Relaxed surfaces of Zr3C2 (R-3m)

Miller indices refer to the conventional cell with roughly a = 3.3 Å, c = 24.3 Å. A slab's termination, or an adsorbate's site, needn't be the most stable one. Unless it was free, the lattice is the bulk crystal's, which may come from another functional.

A (01-15) slab (10 C and 15 Zr atoms), relaxed in r2SCAN:
25
Lattice="3.3372 0 0 1.6686 9.4688 0 0 0 25.627" pbc="T T F"
C 3.337 5.312 7.746
Zr 1.668 6.764 7.67
C 3.337 1.932 7.983
Zr 1.668 3.62 7.99
Zr 1.669 0.458 8.161
Zr 3.337 5.403 10.06
C 1.669 3.822 10.231
C 1.669 0.426 10.424
Zr 3.337 2.141 10.363
Zr 1.669 8.372 10.614
Zr 1.669 3.872 12.51
C 3.337 2.35 12.722
Zr 1.669 0.647 12.814
C 1.669 8.414 12.905
Zr 3.337 6.891 13.117
Zr 3.337 2.392 15.013
C 1.669 0.869 15.204
Zr 1.669 8.622 15.264
C 3.337 6.942 15.396
Zr 1.669 5.36 15.567
Zr 1.668 0.837 17.466
Zr 3.337 7.144 17.637
C 1.669 8.831 17.644
C 1.669 5.452 17.881
Zr 3.338 4 17.957

A (01-12) slab (8 C and 12 Zr atoms), relaxed in r2SCAN:
20
Lattice="3.3372 0 0 0 8.3766 0 0 0 25.9928" pbc="T T F"
Zr 0 1.583 7.716
C 1.669 0.279 8.15
Zr 0 7.114 8.936
C 1.669 5.546 9.402
Zr 0 4.149 9.978
Zr 1.669 1.069 10.378
C 0 7.993 11.019
Zr 1.669 6.413 11.627
C 0 4.798 12.181
Zr 1.669 3.403 12.81
Zr 0 0.32 13.182
C 1.669 7.302 13.812
Zr 0 5.687 14.366
C 1.669 4.106 14.974
Zr 0 2.654 15.615
Zr 1.669 7.951 16.015
C 0 6.554 16.591
Zr 1.669 4.985 17.057
C 0 3.444 17.843
Zr 1.669 2.14 18.277

A (01-18) slab (10 C and 15 Zr atoms), relaxed in r2SCAN:
25
Lattice="3.3372 0 0 0 11.2184 0 0 0 24.1702" pbc="T T F"
Zr 0 4.134 7.563
C 1.669 5.592 7.666
Zr 0 7.251 8.04
C 1.669 8.965 8.154
Zr 0 10.4 8.365
Zr 1.669 2.066 9.593
C 0 3.59 9.709
Zr 1.669 5.298 10.051
C 0 6.965 10.268
Zr 1.669 8.54 10.434
Zr 0 0.035 11.638
C 1.669 1.588 11.783
Zr 0 3.276 12.085
C 1.669 4.965 12.387
Zr 0 6.518 12.532
Zr 1.669 9.231 13.736
C 0 10.807 13.902
Zr 1.669 1.255 14.119
C 0 2.963 14.462
Zr 1.669 4.487 14.577
Zr 0 7.371 15.805
C 1.669 8.807 16.017
Zr 0 10.521 16.13
C 1.669 0.961 16.504
Zr 0 2.419 16.607

A (0 1 -1 11) slab (12 C and 18 Zr atoms), relaxed in r2SCAN:
30
Lattice="3.3372 0 0 1.6686 13.3699 0 0 0 25.58" pbc="T T F"
Zr 3.337 3.499 7.589
C 1.669 4.915 7.914
Zr 3.337 6.483 8.54
C 1.669 8.157 8.907
Zr 1.669 1.128 9.283
Zr 3.337 9.534 9.333
C 3.337 2.598 9.625
Zr 1.669 4.238 10.227
C 3.337 5.852 10.694
Zr 1.669 12.177 11.023
Zr 1.669 7.382 11.104
C 1.669 0.303 11.355
Zr 3.337 1.932 11.922
C 1.669 3.546 12.473
Zr 3.337 9.849 12.718
Zr 3.337 5.063 12.862
C 1.669 11.365 13.107
Zr 3.337 12.98 13.658
C 3.337 1.239 14.225
Zr 1.669 7.529 14.476
Zr 1.669 2.735 14.557
C 3.337 9.06 14.886
Zr 1.669 10.674 15.353
C 3.337 12.314 15.955
Zr 3.337 5.377 16.247
Zr 3.337 0.414 16.297
C 1.669 6.755 16.673
Zr 3.337 8.429 17.04
C 1.669 9.997 17.666
Zr 3.337 11.413 17.991

A (0 2 -2 13) slab (18 C and 27 Zr atoms), relaxed in r2SCAN:
45
Lattice="3.3372 0 0 1.6686 20.5589 0 0 0 24.3586" pbc="T T F"
Zr 1.669 10.379 7.602
C 3.337 11.836 7.557
C 3.337 15.228 7.711
Zr 1.669 13.532 7.763
Zr 1.669 16.686 7.806
C 3.337 0.696 8.682
Zr 3.337 19.758 8.684
C 3.337 4.093 8.831
Zr 1.669 2.357 8.887
Zr 1.669 5.529 8.867
Zr 3.337 8.527 9.825
C 1.669 10.061 9.785
Zr 3.337 11.793 9.956
C 1.669 13.469 10.012
Zr 3.337 15.058 10.024
Zr 1.669 17.908 10.915
C 3.337 19.462 10.922
Zr 3.337 0.611 11.077
C 1.669 2.308 11.139
Zr 3.337 3.894 11.138
Zr 1.669 6.737 12.044
C 3.337 8.287 12.052
Zr 1.669 9.995 12.179
C 3.337 11.704 12.307
Zr 1.669 13.254 12.314
Zr 3.337 16.097 13.22
C 1.669 17.682 13.22
Zr 3.337 19.38 13.281
C 3.337 0.529 13.436
Zr 1.669 2.083 13.444
Zr 3.337 4.933 14.334
C 1.669 6.522 14.347
Zr 3.337 8.198 14.403
Zr 3.337 11.464 14.534
C 1.669 9.93 14.573
Zr 1.669 14.462 15.491
C 3.337 15.898 15.528
Zr 1.669 17.634 15.472
Zr 3.337 0.233 15.674
C 3.337 19.295 15.676
Zr 1.669 3.305 16.552
C 3.337 4.763 16.648
Zr 1.669 6.459 16.596
C 3.337 8.155 16.802
Zr 1.669 9.612 16.756

A (0 1 -1 11) slab (12 C and 18 Zr atoms, net moment 1.2 μB), relaxed in r2SCAN with the first 12 atoms held:
30
Lattice="3.3372 0 0 1.6686 13.3699 0 0 0 25.0424" pbc="T T F"
Zr 3.337 12.995 10.494
C 3.337 1.249 11.024
Zr 1.669 2.737 11.378
Zr 1.669 7.593 11.371
C 3.337 9.081 11.725
Zr 1.669 10.705 12.256
C 3.337 12.328 12.787
Zr 3.337 0.446 13.14
Zr 3.337 5.303 13.133
C 1.669 6.79 13.487
Zr 3.337 8.414 14.018
C 1.669 10.038 14.549
Zr 1.669 12.163 7.907
C 1.669 0.226 8.198
Zr 1.669 7.559 8.201
Zr 3.337 1.825 8.816
C 1.669 3.483 9.202
Zr 3.337 4.925 9.524
C 3.337 7.321 9.505
Zr 3.337 9.848 9.633
C 1.669 11.37 9.965
Zr 1.669 2.975 14.777
Zr 3.337 11.556 14.891
C 3.337 4.52 15.297
Zr 1.669 6.154 15.733
C 3.337 7.799 16.301
Zr 3.337 0.727 16.488
Zr 1.669 9.212 16.608
C 1.669 2.178 16.993
Zr 3.337 3.669 17.325

A (1 0 -1 28) slab (26 C and 39 Zr atoms, net moment 1.4 μB), relaxed in r2SCAN:
65
Lattice="3.3372 0 0 0 28.1793 0 0 0 29.4497" pbc="T T F"
Zr 0 5.582 7.512
Zr 1.669 8.269 8.353
C 1.669 6.094 8.875
Zr 0 11.009 9.204
Zr 1.669 3.823 9.742
C 0 8.839 9.749
Zr 1.669 13.768 10.037
C 1.669 1.86 10.539
Zr 0 6.576 10.536
C 1.669 11.59 10.589
Zr 0 16.534 10.87
C 0 4.311 11.275
Zr 1.669 9.326 11.389
C 0 14.352 11.418
Zr 1.669 19.298 11.706
Zr 0 2.006 11.776
C 1.669 7.067 12.173
Zr 0 12.093 12.217
C 1.669 17.12 12.251
Zr 0 22.063 12.543
Zr 1.669 4.873 12.721
C 0 9.837 13.022
Zr 1.669 14.867 13.047
C 0 19.884 13.088
Zr 1.669 24.83 13.383
Zr 0 7.633 13.585
C 1.669 12.613 13.845
Zr 0 17.631 13.886
C 1.669 22.648 13.923
Zr 0 27.604 14.227
Zr 1.669 10.414 14.429
C 0 15.381 14.689
Zr 1.669 20.394 14.724
C 0 25.408 14.758
Zr 1.669 2.196 15.024
Zr 0 13.184 15.223
C 1.669 18.139 15.524
Zr 0 23.157 15.561
C 1.669 28.176 15.604
Zr 0 4.975 15.866
Zr 1.669 15.958 16.064
C 0 2.772 16.432
C 0 20.903 16.359
Zr 1.669 25.92 16.4
Zr 1.669 7.735 16.732
Zr 0 18.725 16.904
Zr 0 0.516 17.23
C 1.669 23.667 17.196
C 1.669 5.54 17.276
Zr 0 10.602 17.678
Zr 1.669 21.489 17.741
C 0 26.434 18.03
Zr 1.669 3.285 18.071
C 0 8.304 18.177
Zr 0 24.252 18.578
C 1.669 1.019 18.863
Zr 0 6.03 18.913
C 1.669 10.754 18.912
Zr 1.669 27.018 19.407
C 0 3.758 19.721
Zr 1.669 8.785 19.709
Zr 0 1.591 20.245
C 1.669 6.537 20.554
Zr 1.669 4.369 21.118
Zr 0 6.967 21.924

A (02-21) slab (16 C and 24 Zr atoms), relaxed in r2SCAN:
40
Lattice="3.3372 0 0 -1.6686 16.3325 0 0 0 28.638" pbc="T T F"
Zr 1.669 2.493 7.766
C 0 1.26 8.389
Zr 0 10.606 9.151
Zr 0 16.226 9.426
C 1.669 9.396 9.804
C 1.669 14.76 10.163
Zr 0 2.408 10.461
Zr 0 8.011 10.838
Zr 0 13.496 10.973
C 1.669 1.125 11.33
C 1.669 6.559 11.581
Zr 1.669 10.548 11.866
Zr 1.669 16.014 12.205
Zr 0 5.283 12.37
C 0 9.232 12.741
C 0 14.524 13.03
Zr 1.669 2.212 13.335
Zr 1.669 7.781 13.614
Zr 1.669 13.26 13.889
C 0 0.955 14.201
C 0 6.274 14.438
Zr 0 10.301 14.749
Zr 0 15.78 15.024
Zr 1.669 5.017 15.303
C 1.669 9.037 15.608
C 1.669 14.329 15.897
Zr 0 1.945 16.268
Zr 0 7.548 16.433
Zr 0 13.013 16.772
C 1.669 0.67 17.057
C 1.669 6.103 17.308
Zr 1.669 10.065 17.665
Zr 1.669 15.55 17.8
Zr 0 4.821 18.177
C 0 8.801 18.475
C 0 14.165 18.834
Zr 1.669 7.335 19.212
Zr 1.669 12.956 19.487
C 0 5.969 20.249
Zr 1.669 4.735 20.872

A (10-10) slab (22 C and 33 Zr atoms), relaxed in r2SCAN:
55
Lattice="3.3372 0 0 0 24.456 0 0 0 28.4872" pbc="T T F"
Zr 0 18.799 7.773
C 1.669 17.616 8.486
Zr 1.669 2.523 8.628
C 0 1.34 9.336
Zr 0 16.327 9.616
Zr 0 10.784 9.685
C 1.669 9.615 10.397
Zr 1.669 0.047 10.464
C 1.669 14.919 10.458
Zr 1.669 18.906 10.474
Zr 0 2.63 11.332
C 0 23.104 11.315
Zr 0 13.717 11.359
C 0 17.69 11.429
Zr 0 8.273 11.49
Zr 1.669 21.897 12.195
C 1.669 1.405 12.277
C 1.669 6.854 12.288
Zr 1.669 10.848 12.422
Zr 1.669 16.309 12.406
Zr 0 5.606 13.14
Zr 0 0.022 13.254
C 0 9.586 13.335
C 0 14.878 13.339
Zr 0 18.913 13.353
Zr 1.669 2.624 14.199
Zr 1.669 8.152 14.244
C 1.669 23.04 14.184
Zr 1.669 13.68 14.288
C 1.669 17.72 14.303
C 0 1.426 15.148
Zr 0 21.847 15.134
C 0 6.718 15.152
Zr 0 16.282 15.233
Zr 0 10.698 15.347
Zr 1.669 5.456 16.066
Zr 1.669 24.451 16.081
C 1.669 9.45 16.199
C 1.669 14.899 16.21
Zr 1.669 18.863 16.292
Zr 0 8.031 16.997
Zr 0 2.587 17.129
C 0 23.07 17.059
Zr 0 13.674 17.155
C 0 17.656 17.172
C 1.669 1.385 18.03
Zr 1.669 16.257 18.023
Zr 1.669 21.854 18.013
C 1.669 6.689 18.09
Zr 0 5.52 18.802
Zr 0 24.433 18.872
C 0 14.964 19.151
Zr 1.669 13.781 19.859
C 1.669 23.144 20.001
Zr 0 21.961 20.714
